Relaxed surfaces of PdO2 (Pa-3)

Miller indices refer to the conventional cell with roughly a = 4.9 Å. A slab's termination, or an adsorbate's site, needn't be the most stable one. Unless it was free, the lattice is the bulk crystal's, which may come from another functional.

A (111) slab (32 O and 16 Pd atoms), relaxed in r2SCAN+rVV10 with the first 18 atoms held:
48
Lattice="6.8966 0 0 3.4483 5.9726 0 0 0 24.6638" pbc="T T F"
O 6.897 3.982 10.834
Pd 0 0 10.924
Pd 3.448 0 10.924
Pd 1.724 2.986 10.924
Pd 5.172 2.986 10.924
O 3.448 1.991 11.015
O 1.724 0.247 11.893
O 5.821 1.37 11.893
O 2.8 4.356 11.893
O 7.972 2.612 12.771
O 5.172 3.735 12.771
O 7.545 5.598 12.771
O 3.448 1.991 13.649
Pd 1.724 0.995 13.74
Pd 5.172 0.995 13.74
Pd 3.448 3.982 13.74
Pd 6.897 3.982 13.74
O 0 0 13.83
O 4.538 0.673 7.148
O 1.762 1.706 7.148
O 4.045 3.594 7.148
O 0 0 7.806
O 6.897 3.982 7.893
Pd 3.448 1.991 8.122
Pd 7.001 1.974 8.126
Pd 5.105 4.895 8.126
Pd 8.583 5.076 8.126
O 2.823 0.302 9.068
O 5.224 2.294 9.068
O 2.298 3.377 9.068
O 7.625 1.558 9.947
O 4.433 4.563 9.947
O 8.632 5.824 9.947
O 6.168 2.424 14.717
O 8.61 4.13 14.717
O 5.912 5.391 14.717
O 4.599 0.605 15.596
O 1.673 1.687 15.596
O 4.073 3.68 15.596
Pd 3.448 1.991 16.542
Pd 6.792 2.008 16.537
Pd 8.658 4.878 16.537
Pd 5.24 5.059 16.537
O 0 0 16.771
O 6.897 3.982 16.857
O 2.852 0.388 17.516
O 5.135 2.276 17.516
O 2.358 3.309 17.516

A (211) slab (48 O and 24 Pd atoms), relaxed in r2SCAN+rVV10 with the first 27 atoms held:
72
Lattice="6.8966 0 0 0 8.4465 0 0 0 25.9787" pbc="T T F"
O 6.248 3.784 10.875
O 4.524 1.847 11.122
O 3.448 7.478 11.25
Pd 1.724 0 11.496
Pd 5.172 0 11.496
O 1.724 2.906 11.496
O 1.724 5.541 11.496
O 0 0.969 11.743
O 5.821 6.6 11.871
O 4.097 4.662 12.117
Pd 0 2.816 12.492
Pd 3.448 2.816 12.492
O 2.8 0.969 12.866
O 1.076 7.478 13.113
O 0 4.662 13.241
O 5.172 0.09 13.487
O 5.172 2.725 13.487
Pd 1.724 5.631 13.487
Pd 5.172 5.631 13.487
O 3.448 6.6 13.734
O 2.373 3.784 13.862
O 0.649 1.847 14.108
Pd 0 0 14.482
Pd 3.448 0 14.482
O 6.248 6.6 14.857
O 4.524 4.662 15.103
O 3.448 1.847 15.231
O 3.208 5.119 7.133
O 4.454 7.538 7.15
O 1.71 8.153 7.415
O 2.584 2.454 7.621
Pd 4.924 5.711 7.637
O 6.702 6.627 7.565
Pd 1.609 6.011 7.716
O 3.739 1.856 7.832
O 5.555 3.88 7.83
Pd 3.4 8.433 8.476
Pd 6.881 8.43 8.466
O 0.063 1.929 8.89
O 0.942 4.577 8.977
O 2.702 6.675 9.137
Pd 5.187 2.866 9.432
O 5.15 0.221 9.451
Pd 1.788 2.809 9.456
O 5.172 5.942 9.574
O 3.479 3.842 9.669
O 2.357 0.968 9.88
O 0.507 7.513 10.18
Pd 0.02 5.605 10.487
Pd 3.466 5.609 10.557
Pd 5.165 2.822 15.449
O 1.717 0.041 15.498
Pd 1.714 2.85 15.457
O 1.693 5.83 15.476
O 6.875 3.746 15.782
O 5.99 1.035 15.937
O 4.126 7.505 16.084
Pd 6.834 5.604 16.515
Pd 3.458 5.672 16.468
O 2.567 3.99 16.928
O 1.384 1.828 17.342
O 0.076 7.332 17.438
O 5.011 3.036 17.452
O 5.094 5.653 17.521
Pd 1.829 8.215 17.514
Pd 5.285 8.399 17.468
Pd 3.227 2.427 17.827
O 2.479 6.494 17.913
O 3.556 0.555 18.199
O 0.356 4.595 18.177
Pd 6.771 2.794 18.29
O 6.27 0.991 18.77

A (210) slab (40 O and 20 Pd atoms), relaxed in r2SCAN+rVV10 with the first 18 atoms held:
60
Lattice="4.8766 0 0 0 10.9044 0 0 0 25.1844" pbc="T T F"
O 0.761 4.292 10.751
O 1.678 9.744 10.751
Pd 0 1.09 11.502
Pd 2.438 6.543 11.502
O 3.199 3.341 12.252
O 4.116 8.794 12.252
O 3.199 0.75 12.522
O 4.116 6.203 12.522
Pd 0 4.362 12.592
Pd 2.438 9.814 12.592
O 0.761 2.521 12.662
O 1.678 7.973 12.662
O 1.678 5.382 12.932
O 0.761 10.834 12.932
Pd 2.438 2.181 13.683
Pd 0 7.633 13.683
O 4.116 4.432 14.433
O 3.199 9.884 14.433
O 3.597 0.94 7.799
Pd 4.669 10.164 7.782
O 4.026 6.636 7.928
O 2.908 9.388 7.939
O 1.162 0.585 7.978
O 4.23 4.016 8.112
O 1.556 5.792 8.208
Pd 0.187 2.312 8.331
Pd 2.38 7.498 8.356
O 1.825 3.233 8.58
O 0.636 8.526 8.55
Pd 2.492 0.01 9.277
Pd 4.849 5.459 9.263
O 4.044 2.181 10.048
O 3.132 7.818 10.145
O 3.117 5.155 10.246
O 4.209 10.555 10.275
Pd 2.432 3.298 10.407
Pd 0.03 8.687 10.433
O 1.679 1.446 10.47
O 0.715 6.852 10.537
O 3.154 7.324 14.647
O 4.118 1.826 14.714
Pd 2.468 5.488 14.752
Pd 4.87 10.878 14.778
O 1.771 3.621 14.91
O 0.679 9.021 14.938
O 0.693 6.358 15.039
O 1.606 1.09 15.137
Pd 0.054 3.262 15.907
Pd 2.411 8.717 15.921
O 4.263 0.038 16.604
O 3.074 5.65 16.634
Pd 4.818 6.678 16.829
Pd 2.625 0.959 16.853
O 3.995 8.384 16.976
O 1.792 10.16 17.073
O 3.601 2.687 17.206
O 0.469 4.788 17.246
O 1.588 7.54 17.256
O 1.159 2.331 17.386
Pd 2.231 4.012 17.402

A (100) slab (24 O and 12 Pd atoms), relaxed in r2SCAN+rVV10 with the first 12 atoms held:
36
Lattice="4.8766 0 0 0 4.8766 0 0 0 27.9926" pbc="T T F"
O 1.678 1.678 12.017
O 0.761 4.116 12.017
Pd 2.438 0 12.777
Pd 0 2.438 12.777
O 4.116 0.761 13.538
O 3.199 3.199 13.538
O 1.678 0.761 14.455
O 0.761 3.199 14.455
Pd 0 0 15.215
Pd 2.438 2.438 15.215
O 4.116 1.678 15.976
O 3.199 4.116 15.976
O 1.577 1.494 7.099
O 0.862 3.932 7.099
Pd 0.115 2.368 7.947
Pd 2.324 4.806 7.947
O 4.173 0.64 8.559
O 3.142 3.078 8.559
O 1.764 0.672 9.682
O 0.674 3.111 9.682
Pd 2.45 2.437 10.316
Pd 4.865 4.875 10.316
O 4.051 1.601 11.148
O 3.264 4.039 11.148
O 1.612 1.601 16.845
O 0.826 4.039 16.845
Pd 0.012 2.437 17.676
Pd 2.426 4.875 17.676
O 4.203 0.672 18.311
O 3.112 3.111 18.311
O 1.735 0.64 19.434
O 0.703 3.078 19.434
Pd 2.553 2.368 20.046
Pd 4.762 4.806 20.046
O 4.015 1.494 20.894
O 3.3 3.932 20.894
